Relaxed surfaces of Ag2SiS3 (P21/c)

Miller indices refer to the conventional cell with roughly a = 6.7 Å, b = 6.7 Å, c = 13.4 Å, beta = 118.6°. A slab's termination, or an adsorbate's site, needn't be the most stable one. Unless it was free, the lattice is the bulk crystal's, which may come from another functional.

A (001) slab (8 Ag, 12 S and 4 Si atoms), relaxed in r2SCAN+rVV10:
24
Lattice="6.5842 0 0 0 6.6189 0 0 0 25.8531" pbc="T T F"
Ag 6.263 0.128 8.027
S 4.407 1.677 8.233
S 1.448 5.149 8.186
Ag 3.622 6.031 9.048
S 0.917 2.17 9.843
Si 5.322 2.272 10.024
Si 0.793 4.335 10.001
S 5.222 4.431 10.292
Ag 2.284 0.789 11.432
S 4.71 1.332 11.795
S 1.786 4.969 11.752
Ag 6.43 6.422 12.876
Ag 3.214 3.113 12.977
S 1.274 1.659 14.101
S 4.934 4.641 14.058
Ag 0.776 4.099 14.421
S 4.422 1.121 15.561
Si 4.322 5.581 15.829
Si 2.267 1.026 15.852
S 2.143 5.48 16.01
Ag 6.022 2.722 16.805
S 5.237 4.986 17.62
S 1.612 1.84 17.667
Ag 3.381 3.437 17.826
